Relaxed surfaces of ScPt4 (P4/m)

Miller indices refer to the conventional cell with roughly a = 8.9 Å, c = 4.0 Å. A slab's termination, or an adsorbate's site, needn't be the most stable one. Unless it was free, the lattice is the bulk crystal's, which may come from another functional.

A (311) slab (80 Pt and 20 Sc atoms), relaxed in r2SCAN:
100
Lattice="9.7354 0 0 -4.8663 14.051 0 0 0 24.094" pbc="T T F"
Sc 3.246 0.022 7.413
Pt 8.122 2.787 7.409
Sc 3.246 5.616 7.443
Sc -1.637 8.402 7.434
Sc 3.258 11.235 7.427
Pt 8.103 0.05 7.49
Pt 0.779 1.437 7.496
Pt 5.714 1.429 7.477
Pt 3.202 2.808 7.484
Pt 0.772 4.198 7.497
Pt 0.818 7.042 7.456
Pt 3.215 8.424 7.466
Pt 0.825 9.802 7.47
Pt 5.699 9.843 7.465
Pt -1.647 11.245 7.465
Pt -4.039 12.607 7.458
Pt 0.836 12.686 7.486
Pt 5.705 4.187 7.557
Pt -1.62 5.559 7.558
Pt 5.697 6.993 7.584
Pt 1.639 0.015 9.723
Sc 6.492 0.019 9.692
Pt 4.074 1.408 9.747
Sc 1.631 2.827 9.711
Sc 1.613 8.413 9.684
Sc -3.249 11.229 9.68
Pt 1.616 11.232 9.75
Pt -0.816 12.642 9.739
Pt 4.048 12.643 9.732
Pt 8.932 1.413 9.811
Pt 6.506 2.819 9.838
Pt -0.817 4.194 9.848
Pt 4.065 4.237 9.784
Pt 1.62 5.608 9.765
Pt 6.492 5.617 9.762
Pt -0.827 7.021 9.771
Pt 4.047 7.024 9.8
Pt 6.496 8.429 9.811
Pt -0.824 9.828 9.75
Pt 4.047 9.832 9.76
Pt 2.435 1.404 12.047
Pt 7.302 1.404 12.047
Pt 2.43 7.016 12.043
Pt 0.001 8.43 12.047
Pt 4.869 8.43 12.047
Pt 2.423 9.837 12.035
Sc -0.006 11.236 12.034
Pt 4.865 11.243 12.027
Pt 2.429 12.641 12.012
Pt -2.452 12.655 12.019
Pt -0.015 14.047 12.015
Sc 4.868 14.047 12.028
Pt 0.018 2.812 12.079
Sc 4.87 2.812 12.066
Pt 2.455 4.205 12.075
Pt 7.309 4.218 12.082
Sc 0.009 5.623 12.06
Pt 4.873 5.616 12.068
Pt -2.42 7.022 12.059
Pt -2.427 9.844 12.051
Pt 0.82 12.665 14.246
Pt 0.795 1.4 14.347
Pt 5.673 1.395 14.283
Pt -1.613 5.627 14.344
Pt 0.827 7.031 14.344
Pt 5.691 7.027 14.334
Pt 3.242 8.43 14.283
Pt 0.83 9.838 14.323
Pt 5.691 9.835 14.294
Pt 3.247 11.242 14.332
Pt -1.617 11.251 14.329
Pt -4.062 12.622 14.31
Pt 3.232 14.04 14.256
Pt 3.23 2.793 14.371
Sc 8.112 2.789 14.402
Pt 0.819 4.217 14.355
Pt 5.69 4.216 14.362
Sc 3.252 5.63 14.414
Sc -1.61 8.446 14.41
Sc -1.628 14.033 14.383
Pt 4.042 9.866 16.51
Pt 1.622 11.3 16.536
Pt 4.034 12.672 16.537
Pt 1.667 0.001 16.61
Pt 4.09 1.371 16.598
Pt 8.891 1.379 16.617
Pt 6.501 2.758 16.604
Pt -0.834 4.173 16.609
Pt 4.042 4.252 16.636
Pt 1.65 5.614 16.629
Pt 4.039 7.016 16.629
Pt -0.822 7.057 16.624
Pt 6.523 8.435 16.628
Pt -0.815 9.818 16.638
Pt -0.769 12.661 16.597
Pt 6.482 0.021 16.685
Sc 1.624 2.786 16.681
Sc 6.48 5.625 16.667
Sc 1.64 8.457 16.66
Sc -3.243 11.244 16.651

A (211) slab (64 Pt and 16 Sc atoms), relaxed in r2SCAN with the first 30 atoms held:
80
Lattice="9.7354 0 0 -3.2442 11.4729 0 0 0 26.1408" pbc="T T F"
Sc 0.007 4.138 11.099
Pt 4.872 4.137 11.098
Pt 2.441 5.506 11.388
Pt 7.294 5.506 11.379
Pt 0.001 6.883 11.665
Pt 4.869 6.883 11.665
Pt 7.297 8.259 11.943
Pt 2.444 8.259 11.952
Sc -0.004 9.627 12.231
Pt 4.866 9.628 12.232
Pt -2.443 11.014 12.501
Pt 2.434 11.007 12.512
Pt 3.241 0.906 12.795
Sc 8.105 0.919 12.783
Pt 0.812 2.293 13.07
Pt 5.68 2.293 13.07
Pt 8.119 3.681 13.346
Sc 3.255 3.668 13.358
Pt 0.824 5.046 13.64
Pt 5.683 5.052 13.629
Sc -1.615 6.432 13.91
Pt 3.25 6.432 13.909
Pt 0.819 7.8 14.198
Pt 5.672 7.801 14.189
Pt -1.621 9.177 14.475
Pt 3.247 9.177 14.475
Pt 0.822 10.553 14.762
Pt 5.675 10.553 14.753
Sc 1.618 0.448 15.041
Pt 6.488 0.449 15.042
Pt 0.754 9.432 7.596
Pt -1.651 10.814 7.803
Sc 3.271 10.535 7.859
Pt 8.916 0.502 8.074
Pt 4.135 0.602 8.074
Sc 1.631 1.943 8.288
Pt 6.506 1.9 8.359
Pt -0.848 3.289 8.643
Pt 4.098 3.253 8.592
Pt 6.497 4.597 8.751
Pt 1.579 4.604 8.884
Pt -0.842 5.937 9.138
Pt 4.079 5.943 9.191
Sc 1.628 7.344 9.285
Pt 6.459 7.259 9.46
Pt -0.853 8.668 9.675
Pt 4.059 8.666 9.661
Sc 6.456 10.046 9.851
Pt 1.626 10.058 10.022
Pt 4.071 11.446 10.273
Pt -0.823 11.458 10.288
Sc 4.879 1.403 10.52
Pt 0.013 1.391 10.556
Pt 2.453 2.756 10.829
Pt 7.303 2.759 10.882
Pt 4.059 1.827 15.257
Pt 8.901 1.84 15.314
Pt 1.613 3.188 15.579
Sc 6.485 3.199 15.615
Pt -0.829 4.623 15.847
Pt 4.091 4.614 15.85
Sc 1.635 5.966 16.14
Pt 6.532 6.071 16.27
Pt -0.806 7.382 16.49
Pt 4.144 7.453 16.5
Pt 1.645 8.811 16.742
Sc 6.522 8.776 16.762
Pt -0.762 10.15 17.002
Pt 4.045 10.159 16.962
Pt 0.058 0.031 17.269
Pt 4.862 0.017 17.38
Pt 2.476 1.352 17.515
Pt 7.265 1.35 17.568
Pt 4.881 2.713 17.786
Sc -0.004 2.703 17.865
Pt 7.273 4.069 18.005
Pt 2.45 4.08 18.083
Pt 0.046 5.342 18.283
Sc 4.792 5.464 18.284
Pt 2.376 6.752 18.452

A (201) slab (64 Pt and 16 Sc atoms), relaxed in r2SCAN with the first 32 atoms held:
80
Lattice="8.8874 0 0 0 11.9228 0 0 0 26.457" pbc="T T F"
Pt 1.768 3.314 11.002
Pt 6.216 9.264 11.013
Pt 2.66 5.962 11.299
Sc 7.119 11.917 11.305
Pt 8.003 2.656 11.591
Pt 3.543 8.614 11.593
Pt 0 5.298 11.893
Pt 4.444 11.259 11.893
Pt 5.344 1.982 12.193
Pt 0.885 7.94 12.196
Pt 6.228 4.634 12.487
Sc 1.768 10.601 12.482
Pt 2.672 1.332 12.774
Pt 7.119 7.282 12.784
Sc 3.561 3.98 13.072
Pt 7.996 9.929 13.083
Pt 0 0.661 13.374
Pt 4.444 6.622 13.374
Pt 0.891 3.316 13.666
Sc 5.326 9.265 13.677
Pt 1.768 5.963 13.964
Pt 6.216 11.912 13.975
Sc 7.119 2.643 14.267
Pt 2.66 8.611 14.261
Pt 8.003 5.305 14.553
Pt 3.543 11.263 14.556
Pt 4.444 1.986 14.855
Pt 0 7.947 14.855
Pt 5.344 4.631 15.155
Pt 0.885 10.589 15.158
Sc 1.768 1.328 15.444
Pt 6.228 7.283 15.449
Pt 8.825 7.432 7.631
Pt 4.343 1.329 7.705
Sc 5.302 3.932 7.847
Pt 0.853 10.005 7.88
Pt 1.721 0.701 8.158
Pt 6.174 6.615 8.179
Pt 2.637 3.341 8.37
Sc 7.122 9.311 8.355
Pt 3.599 5.959 8.613
Pt 7.983 0.068 8.699
Pt 0.03 2.65 8.793
Pt 4.466 8.581 8.909
Pt 0.926 5.25 9.209
Pt 5.396 11.236 9.187
Pt 6.323 2.005 9.447
Sc 1.806 7.954 9.453
Pt 7.203 4.58 9.706
Pt 2.755 10.599 9.768
Sc 3.554 1.349 10.138
Pt 8.02 7.239 10.17
Pt 4.485 3.962 10.41
Pt 0.009 9.936 10.454
Sc 5.301 6.621 10.684
Pt 0.903 0.659 10.773
Pt 2.657 4.006 15.737
Pt 7.11 9.95 15.658
Pt 7.973 0.662 15.962
Sc 3.598 6.618 16.032
Pt 8.868 3.321 16.306
Pt 4.413 9.295 16.328
Pt 0.828 5.979 16.687
Sc 5.277 11.899 16.735
Pt 6.102 2.632 16.985
Pt 1.704 8.654 17.015
Pt 2.633 11.256 17.312
Sc 7.136 5.273 17.36
Pt 3.449 1.999 17.509
Pt 8.004 7.951 17.453
Pt 4.419 4.651 17.829
Pt 0.937 1.223 18.026
Pt 0.004 10.538 17.953
Pt 5.344 7.266 18.121
Pt 6.269 9.869 18.297
Sc 1.698 3.996 18.366
Pt 7.169 0.514 18.521
Pt 2.751 6.633 18.487
Pt 8.036 3.114 18.834
Sc 3.611 9.29 18.838

A (221) slab (80 Pt and 20 Sc atoms), relaxed in r2SCAN with the first 40 atoms held:
100
Lattice="11.9228 0 0 5.298 10.681 0 0 0 27.4801" pbc="T T F"
Pt 11.916 5.183 11.398
Pt 8.607 10.509 11.391
Sc 5.307 1.8 11.649
Pt 13.905 7.153 11.645
Pt 7.29 3.787 11.901
Pt 15.888 9.129 11.89
Pt 0.663 0.411 12.14
Pt 9.274 5.752 12.14
Pt 2.659 2.375 12.391
Pt 11.258 7.717 12.38
Pt 4.642 4.351 12.636
Sc 13.241 9.704 12.632
Pt 9.941 0.995 12.889
Pt 6.631 6.32 12.883
Sc 11.928 2.964 13.135
Pt 8.61 8.294 13.121
Pt 13.911 4.93 13.373
Pt 10.598 10.271 13.373
Pt 7.289 1.567 13.624
Sc 3.97 6.897 13.611
Pt 9.267 3.54 13.863
Pt 5.958 8.866 13.856
Sc 2.658 0.157 14.114
Pt 11.256 5.51 14.11
Pt 4.641 2.144 14.366
Pt 13.239 7.486 14.355
Pt 6.625 4.109 14.605
Pt 15.235 9.449 14.605
Pt 8.609 6.074 14.844
Pt 11.933 0.731 14.855
Pt 1.993 2.708 15.101
Sc 10.592 8.061 15.096
Pt 3.982 4.677 15.348
Pt 12.59 10.033 15.354
Sc 9.279 1.321 15.6
Pt 5.961 6.651 15.586
Pt 11.262 3.287 15.838
Pt 7.949 8.628 15.838
Sc 13.244 5.254 16.075
Pt 9.938 10.605 16.089
Pt 11.196 0.42 7.679
Sc 1.249 2.328 7.817
Pt 11.986 9.779 8.138
Pt 8.612 1.036 8.246
Pt 3.23 4.312 8.17
Sc 5.254 6.28 8.306
Pt 10.594 2.921 8.456
Pt 7.239 8.224 8.643
Pt 12.552 4.892 8.705
Sc 9.355 10.104 8.728
Pt 5.967 1.542 8.941
Pt 14.519 6.815 8.962
Pt 4.633 8.781 9.113
Sc 7.972 3.474 9.172
Pt 1.406 0.086 9.308
Pt 11.902 7.435 9.359
Pt 9.985 5.433 9.481
Pt 3.373 1.996 9.561
Pt 5.357 4.006 9.833
Pt 13.953 9.312 9.946
Pt 7.345 5.943 10.073
Sc 10.583 0.698 10.177
Pt 12.627 2.63 10.423
Pt 9.352 7.93 10.351
Sc 2.639 4.616 10.679
Pt 11.284 9.901 10.714
Pt 7.951 1.222 10.942
Pt 4.669 6.569 10.887
Sc 6.612 8.544 11.149
Pt 9.937 3.223 11.199
Pt 6.597 1.905 16.253
Pt 15.232 7.22 16.311
Pt 8.606 3.851 16.538
Sc 5.332 9.182 16.597
Pt 1.973 0.559 16.767
Pt 10.571 5.848 16.78
Pt 12.569 7.814 17.024
Pt 3.941 2.516 17.271
Pt 5.897 4.498 17.316
Pt 14.584 9.781 17.291
Pt 11.258 1.125 17.606
Sc 7.918 6.404 17.658
Pt 9.898 8.384 17.84
Pt 13.259 3.019 17.925
Pt 3.264 5.023 18.041
Sc 11.877 10.355 18.132
Pt 8.664 1.593 18.313
Pt 5.272 7.015 18.31
Pt 7.27 8.976 18.528
Sc 10.597 3.572 18.571
Pt 3.919 0.262 18.687
Pt 12.644 5.522 18.707
Pt 6.049 2.196 18.856
Sc 14.607 7.54 19.051
Pt 8.018 4.138 19.158
Pt 16.631 9.528 19.16
Pt 1.324 0.755 19.416
Pt 10.001 6.052 19.409
Pt 11.977 8.004 19.649
Pt 13.867 9.947 19.857

A (101) slab (48 Pt and 12 Sc atoms), relaxed in r2SCAN with the first 24 atoms held:
60
Lattice="8.8874 0 0 0 9.7354 0 0 0 25.4229" pbc="T T F"
Pt 7.119 3.241 10.717
Sc 7.119 8.107 10.717
Pt 4.444 2.433 11.078
Pt 4.444 7.301 11.078
Pt 1.768 1.625 11.439
Sc 1.768 6.495 11.438
Pt 8.003 0.819 11.799
Pt 7.996 5.672 11.806
Sc 5.326 4.858 12.17
Pt 5.344 9.73 12.168
Pt 2.66 4.058 12.528
Pt 2.672 8.934 12.524
Pt 0 3.244 12.892
Pt 0 8.112 12.892
Pt 6.228 2.431 13.255
Pt 6.216 7.29 13.259
Sc 3.561 1.63 13.613
Pt 3.543 6.494 13.615
Pt 0.891 0.816 13.977
Pt 0.885 5.669 13.984
Pt 7.119 4.863 14.344
Sc 7.119 9.729 14.345
Pt 4.444 4.055 14.705
Pt 4.444 8.923 14.705
Pt 4.338 0.792 7.713
Pt 4.43 5.749 7.659
Sc 1.801 4.869 7.918
Pt 1.743 0.076 8.028
Pt 8.005 4.193 8.291
Pt 8.052 9.004 8.362
Sc 5.31 3.247 8.484
Pt 5.408 8.181 8.568
Pt 8.768 1.792 8.785
Pt 2.58 2.499 8.858
Pt 2.631 7.36 8.879
Pt 0.017 6.559 9.165
Pt 6.299 0.893 9.61
Pt 6.263 5.747 9.639
Sc 3.584 0.007 10.03
Pt 3.546 4.859 10.004
Pt 0.889 4.042 10.376
Pt 0.911 8.906 10.421
Pt 1.78 3.26 15.02
Sc 1.779 8.106 15.029
Pt 7.972 2.412 15.36
Pt 7.98 7.305 15.351
Pt 5.313 1.614 15.904
Sc 5.259 6.429 15.872
Pt 2.729 0.793 16.199
Pt 2.631 5.582 16.212
Pt 0.005 9.645 16.587
Pt 6.302 3.998 16.881
Pt 6.18 8.886 16.88
Pt 0.081 4.698 17.001
Pt 3.456 8.046 17.103
Sc 3.557 3.3 17.168
Pt 0.887 2.305 17.42
Pt 0.878 7.213 17.384
Pt 7.132 6.453 17.708
Sc 7.185 1.574 17.778

A (130) slab (64 Pt and 16 Sc atoms), relaxed in r2SCAN with the first 30 atoms held:
80
Lattice="3.9739 0 0 0 28.1044 0 0 0 26.1418" pbc="T T F"
Sc 0 1.127 11.114
Pt 0 15.176 11.097
Pt 1.987 13.208 11.372
Pt 1.987 27.251 11.385
Pt 0 11.242 11.666
Pt 0 25.294 11.666
Pt 1.987 23.337 11.946
Pt 1.987 9.276 11.96
Pt 0 7.307 12.235
Sc 0 21.357 12.217
Pt 1.987 5.34 12.519
Pt 1.987 19.379 12.51
Pt 0 3.38 12.79
Sc 0 17.414 12.793
Pt 1.987 1.405 13.071
Pt 1.987 15.457 13.071
Sc 0 13.501 13.349
Pt 0 27.535 13.352
Pt 1.987 11.536 13.632
Pt 1.987 25.574 13.623
Sc 0 9.558 13.925
Pt 0 23.608 13.907
Pt 1.987 7.578 14.196
Pt 1.987 21.639 14.182
Pt 0 5.621 14.476
Pt 0 19.673 14.476
Pt 1.987 3.664 14.757
Pt 1.987 17.707 14.77
Sc 0 1.683 15.027
Pt 0 15.739 15.045
Pt 1.987 26.663 7.656
Sc 0 24.77 7.78
Pt 0 10.567 7.908
Pt 1.987 8.688 8.133
Pt 1.987 22.741 8.057
Sc 0 20.73 8.262
Pt 0 6.769 8.388
Pt 1.987 4.788 8.661
Pt 1.987 18.738 8.705
Pt 0 16.851 8.796
Pt 0 2.81 8.946
Pt 1.987 0.912 9.156
Sc 0 12.995 9.306
Pt 1.987 15.036 9.251
Pt 0 27.014 9.479
Pt 1.987 11.056 9.655
Pt 1.987 24.969 9.725
Sc 0 8.985 9.988
Pt 0 23 9.956
Pt 1.987 21.054 10.237
Pt 1.987 7.01 10.297
Sc 0 5.044 10.495
Pt 0 19.123 10.533
Pt 1.987 3.083 10.841
Pt 1.987 17.164 10.91
Pt 1.987 13.796 15.282
Pt 1.987 27.821 15.303
Pt 0 11.796 15.606
Sc 0 25.869 15.655
Pt 1.987 9.841 15.912
Pt 1.987 23.901 15.854
Pt 0 7.864 16.151
Sc 0 21.938 16.186
Pt 1.987 19.954 16.407
Pt 1.987 5.797 16.508
Pt 0 3.917 16.705
Sc 0 17.909 16.794
Pt 1.987 1.954 16.914
Pt 1.987 15.893 17.007
Pt 0 0.016 17.195
Pt 0 14.022 17.338
Pt 1.987 12.135 17.434
Pt 1.987 26.133 17.489
Pt 0 24.147 17.759
Sc 0 10.169 17.864
Pt 1.987 22.217 18.033
Pt 1.987 8.084 18.06
Sc 0 6.209 18.249
Pt 0 20.281 18.299
Pt 1.987 18.256 18.489

A (120) slab (48 Pt and 12 Sc atoms), relaxed in r2SCAN with the first 20 atoms held:
60
Lattice="3.9739 0 0 0 19.8728 0 0 0 24.8606" pbc="T T F"
Pt 1.987 1.974 11.435
Sc 0 3.973 11.425
Pt 1.987 5.972 11.436
Pt 0 7.949 11.436
Pt 1.987 9.926 11.435
Sc 0 11.925 11.447
Pt 1.987 13.924 11.436
Sc 0 15.909 11.434
Pt 1.987 17.886 11.436
Sc 0 19.862 11.437
Pt 1.987 -0.001 13.436
Pt 0 1.987 13.423
Pt 1.987 3.975 13.41
Pt 0 5.963 13.416
Pt 1.987 7.95 13.413
Pt 0 9.929 13.422
Pt 1.987 11.924 13.423
Pt 0 13.918 13.424
Pt 1.987 15.897 13.433
Pt 0 17.885 13.43
Pt 0 0.006 7.413
Sc 0 3.917 7.427
Sc 0 7.944 7.448
Sc 0 11.91 7.449
Sc 0 15.977 7.42
Pt 1.987 5.955 7.498
Pt 1.987 9.944 7.516
Pt 1.987 13.909 7.499
Pt 1.987 1.894 7.58
Pt 1.987 17.984 7.573
Pt 0 2.003 9.442
Pt 1.987 3.969 9.42
Pt 0 5.954 9.428
Pt 1.987 7.941 9.433
Pt 1.987 11.926 9.449
Pt 0 13.923 9.419
Pt 1.987 15.909 9.405
Pt 0 17.868 9.439
Pt 1.987 0.001 9.526
Pt 0 9.932 9.456
Pt 1.987 1.993 15.405
Pt 1.987 5.965 15.395
Pt 1.987 9.931 15.402
Pt 1.987 13.908 15.371
Pt 0 15.899 15.418
Pt 1.987 17.884 15.376
Sc 0 3.974 15.463
Sc 0 7.951 15.465
Sc 0 11.922 15.465
Sc 0 19.87 15.479
Pt 1.987 15.894 17.25
Pt 1.987 -0.002 17.329
Pt 0 1.986 17.334
Pt 1.987 3.977 17.315
Pt 0 5.962 17.317
Pt 1.987 7.95 17.326
Pt 0 9.949 17.327
Pt 1.987 11.925 17.324
Pt 0 13.924 17.289
Pt 0 17.866 17.299

A (110) slab (64 Pt and 16 Sc atoms), relaxed in r2SCAN with the first 28 atoms held:
80
Lattice="7.9477 0 0 0 12.5687 0 0 0 27.486" pbc="T T F"
Pt 1.987 3.142 11.86
Pt 5.961 3.142 11.86
Pt 1.987 9.427 11.86
Pt 5.961 9.427 11.86
Sc 0 5.017 12.486
Sc 3.974 5.017 12.486
Pt 0 11.318 12.491
Pt 3.974 11.318 12.491
Pt 1.987 0.624 13.126
Pt 5.961 0.624 13.126
Pt 1.987 6.901 13.112
Pt 5.961 6.901 13.112
Sc 0 8.8 13.734
Sc 3.974 8.8 13.734
Pt 0 2.511 13.752
Pt 3.974 2.511 13.752
Pt 1.987 4.394 14.386
Pt 5.961 4.394 14.386
Pt 1.987 10.693 14.378
Pt 5.961 10.693 14.378
Pt 0 0 15.002
Pt 3.974 0 15.002
Pt 0 6.284 15.002
Pt 3.974 6.284 15.002
Pt 1.987 1.876 15.627
Pt 5.961 1.876 15.627
Pt 1.987 8.174 15.618
Pt 5.961 8.174 15.618
Sc 0 2.606 7.644
Pt 0 8.763 7.76
Pt 1.943 4.438 8.276
Pt 6.005 4.438 8.276
Pt 1.876 10.649 8.263
Pt 6.071 10.649 8.263
Pt 0 6.246 8.528
Pt 0 0.08 8.675
Pt 3.974 6.185 8.712
Pt 3.974 12.465 8.775
Pt 2.029 1.841 9.244
Pt 5.919 1.841 9.244
Pt 2.061 8.041 9.311
Pt 5.887 8.041 9.311
Pt 3.974 3.679 9.894
Sc 3.974 10.012 9.882
Pt 0 3.776 10.019
Sc 0 10.037 10.035
Pt 1.991 11.979 10.619
Pt 5.957 11.979 10.619
Pt 1.998 5.675 10.667
Pt 5.95 5.675 10.667
Sc 0 1.273 11.148
Sc 3.974 1.256 11.22
Pt 0 7.541 11.24
Pt 3.974 7.564 11.208
Pt 3.974 10.07 16.225
Sc 0 3.772 16.258
Sc 3.974 3.761 16.335
Pt 0 10.032 16.306
Pt 1.981 5.646 16.875
Pt 5.967 5.646 16.875
Pt 1.977 11.891 16.899
Pt 5.971 11.891 16.899
Pt 3.974 1.257 17.447
Pt 0 1.256 17.474
Sc 3.974 7.572 17.464
Sc 0 7.578 17.6
Pt 1.928 3.218 18.216
Pt 6.02 3.218 18.216
Pt 1.943 9.474 18.24
Pt 6.005 9.474 18.24
Pt 0 5.105 18.719
Pt 3.974 4.996 18.79
Sc 0 11.258 18.799
Sc 3.974 11.358 18.844
Pt 2.008 0.691 19.256
Pt 5.94 0.691 19.256
Pt 2.046 6.954 19.255
Pt 5.901 6.954 19.255
Sc 3.974 2.508 19.801
Pt 3.974 8.772 19.816
